Relaxed structures from a DFT study of the gas-phase silylation HfF4 + SiH2Cl2 → Hf(SiHCl2)F3 + HF

They can include metastable forms and fragments. Learned potentials proposed many of the starting structures.

A free molecule (2 Cl, 3 F, 1 H, 1 Hf and 1 Si atoms, singlet), relaxed in ωB97X-D3(BJ):
8
pbc="F F F"
Hf 0.914 0.863 0
Cl -2.921 -0.602 0.532
Si -0.924 -1.039 0.4
H -0.813 -2.502 0.603
Cl -0.37 -0.791 -1.701
F 1.299 1.574 1.72
F 0.238 2.351 -0.974
F 2.578 0.146 -0.581

The products' complex (2 Cl, 4 F, 2 H, 1 Hf and 1 Si atoms, singlet), relaxed in ωB97X-D3(BJ):
10
pbc="F F F"
Hf 1.048 0.969 0.015
F -0.749 1.083 1.454
F 0.361 2.635 -0.599
F 2.326 0.507 -1.311
F 2.067 0.908 1.622
Cl -1.433 -1.002 -2.351
Si -0.428 -1.286 -0.576
H -1.316 0.282 1.438
H 0.084 -2.676 -0.609
Cl -1.96 -1.419 0.916
